Relaxed crystal structures

Mn2(SO4)(OH)2 (C2/c), relaxed in r2SCAN+U+rVV10:
{"group": "C2/c", "cell": {"a": 11.209, "b": 7.466, "c": 6.108, "beta": 115.06}, "sites": [["Mn", "8f", 0.25, 0.0978, 0.3176], ["H", "8f", 0.0901, 0.3624, 0.1944], ["S", "4e", 0, 0.8144, 0.25], ["O", "8f", 0.0489, 0.2974, 0.6063], ["O", "8f", 0.1093, 0.0697, 0.9158], ["O", "8f", 0.184, 0.3667, 0.2968]]}

KNaMn2O4 (Pmmn), relaxed in r2SCAN+U+rVV10:
{"group": "Pmmn", "origin": 2, "cell": {"a": 2.875, "b": 4.936, "c": 13.289}, "sites": [["Na", "2a", 0.25, 0.25, 0.0572], ["Mn", "2a", 0.25, 0.25, 0.292], ["K", "2a", 0.25, 0.25, 0.5634], ["Mn", "2a", 0.25, 0.25, 0.8238], ["O", "2b", 0.25, 0.75, 0.8053], ["O", "2b", 0.25, 0.75, 0.6116], ["O", "2b", 0.25, 0.75, 0.2733], ["O", "2b", 0.25, 0.75, 0.0801]]}

RbNaMn2O4 (Pmmn), relaxed in r2SCAN+U+rVV10:
{"group": "Pmmn", "origin": 2, "cell": {"a": 2.903, "b": 5.013, "c": 13.64}, "sites": [["Na", "2a", 0.25, 0.25, 0.0552], ["Mn", "2a", 0.25, 0.25, 0.2823], ["Rb", "2a", 0.25, 0.25, 0.5659], ["Mn", "2a", 0.25, 0.25, 0.8288], ["O", "2b", 0.25, 0.75, 0.8117], ["O", "2b", 0.25, 0.75, 0.6245], ["O", "2b", 0.25, 0.75, 0.2651], ["O", "2b", 0.25, 0.75, 0.078]]}

KNaMn2O4 (P21/m), relaxed in r2SCAN+U+rVV10:
{"group": "P2_1/m", "cell": {"a": 5.755, "b": 4.927, "c": 6.771, "beta": 90.44}, "sites": [["K", "2e", 0.1252, 0.25, 0.1127], ["Na", "2e", 0.6184, 0.25, 0.1419], ["Mn", "2e", 0.1263, 0.25, 0.6135], ["Mn", "2e", 0.6259, 0.25, 0.6145], ["O", "2e", 0.1246, 0.75, 0.2009], ["O", "2e", 0.6188, 0.75, 0.1933], ["O", "2e", 0.1283, 0.75, 0.5779], ["O", "2e", 0.6232, 0.75, 0.5758]]}

NaMn(OH)4 (P-1), relaxed in r2SCAN+U+rVV10:
{"group": "P-1", "cell": {"a": 3.186, "b": 5.837, "c": 5.051, "alpha": 106.9, "beta": 84.71, "gamma": 91.92}, "sites": [["Mn", "1a", 0, 0, 0], ["Na", "1e", 0.5, 0.5, 0], ["O", "2i", 0.406, 0.2051, 0.2197], ["O", "2i", 0.0379, 0.2076, 0.7599], ["H", "2i", 0.3233, 0.2325, 0.4168], ["H", "2i", 0.8204, 0.1505, 0.6347]]}

K3Na2Mn5O10 (Pmmn), relaxed in r2SCAN+U+rVV10:
{"group": "Pmmn", "origin": 2, "cell": {"a": 2.878, "b": 4.975, "c": 33.577}, "sites": [["K", "2a", 0.25, 0.25, 0.0251], ["K", "2a", 0.25, 0.25, 0.4201], ["K", "2a", 0.25, 0.25, 0.6302], ["Na", "2a", 0.25, 0.25, 0.2202], ["Na", "2a", 0.25, 0.25, 0.8252], ["Mn", "2a", 0.25, 0.25, 0.1279], ["Mn", "2a", 0.25, 0.25, 0.3129], ["Mn", "2a", 0.25, 0.25, 0.523], ["Mn", "2a", 0.25, 0.25, 0.7329], ["Mn", "2a", 0.25, 0.25, 0.9179], ["O", "2b", 0.25, 0.75, 0.1205], ["O", "2b", 0.25, 0.75, 0.3055], ["O", "2b", 0.25, 0.75, 0.5153], ["O", "2b", 0.25, 0.75, 0.7255], ["O", "2b", 0.25, 0.75, 0.9105], ["O", "2b", 0.25, 0.75, 0.0439], ["O", "2b", 0.25, 0.75, 0.2291], ["O", "2b", 0.25, 0.75, 0.4388], ["O", "2b", 0.25, 0.75, 0.6489], ["O", "2b", 0.25, 0.75, 0.8341]]}

K3Na2Mn5O10 (C2/m), relaxed in r2SCAN+U+rVV10:
{"group": "C2/m", "cell": {"a": 5.808, "b": 2.889, "c": 28.906, "beta": 101.35}, "sites": [["K", "2a", 0, 0, 0], ["K", "4i", 0.5918, 0, 0.3948], ["Na", "4i", 0.7959, 0, 0.1974], ["Mn", "4i", 0.4087, 0, 0.1052], ["Mn", "4i", 0.1831, 0, 0.2897], ["Mn", "2c", 0, 0, 0.5], ["O", "4i", 0.7482, 0, 0.0674], ["O", "4i", 0.0669, 0, 0.1433], ["O", "4i", 0.5248, 0, 0.2515], ["O", "4i", 0.8436, 0, 0.3275], ["O", "4i", 0.3399, 0, 0.4621]]}

K3Na2Mn5O10 (P21/m), relaxed in r2SCAN+U+rVV10:
{"group": "P2_1/m", "cell": {"a": 5.023, "b": 2.875, "c": 33.493, "beta": 89.95}, "sites": [["K", "2e", 0.25, 0.25, 0.0255], ["K", "2e", 0.2487, 0.25, 0.2353], ["K", "2e", 0.2509, 0.25, 0.8156], ["Na", "2e", 0.2507, 0.25, 0.4302], ["Na", "2e", 0.2471, 0.25, 0.6155], ["Mn", "2e", 0.2462, 0.25, 0.1282], ["Mn", "2e", 0.2486, 0.25, 0.3379], ["Mn", "2e", 0.2498, 0.25, 0.5229], ["Mn", "2e", 0.2558, 0.25, 0.7083], ["Mn", "2e", 0.2537, 0.25, 0.9183], ["O", "2e", 0.2935, 0.75, 0.0904], ["O", "2e", 0.2878, 0.75, 0.2998], ["O", "2e", 0.2498, 0.75, 0.4843], ["O", "2e", 0.2167, 0.75, 0.67], ["O", "2e", 0.2067, 0.75, 0.8805], ["O", "2e", 0.2487, 0.75, 0.1666], ["O", "2e", 0.2501, 0.75, 0.376], ["O", "2e", 0.2498, 0.75, 0.561], ["O", "2e", 0.2513, 0.75, 0.7466], ["O", "2e", 0.2507, 0.75, 0.9567]]}

KNaMn2O4 (P21/m), relaxed in r2SCAN+U+rVV10:
{"group": "P2_1/m", "cell": {"a": 5.028, "b": 2.87, "c": 13.237, "beta": 90.11}, "sites": [["Na", "2e", 0.2523, 0.25, 0.0586], ["Mn", "2e", 0.2441, 0.25, 0.2933], ["K", "2e", 0.2504, 0.25, 0.5648], ["Mn", "2e", 0.2522, 0.25, 0.8246], ["O", "2e", 0.2901, 0.75, 0.1968], ["O", "2e", 0.2492, 0.75, 0.3904], ["O", "2e", 0.2057, 0.75, 0.7285], ["O", "2e", 0.2501, 0.75, 0.9211]]}
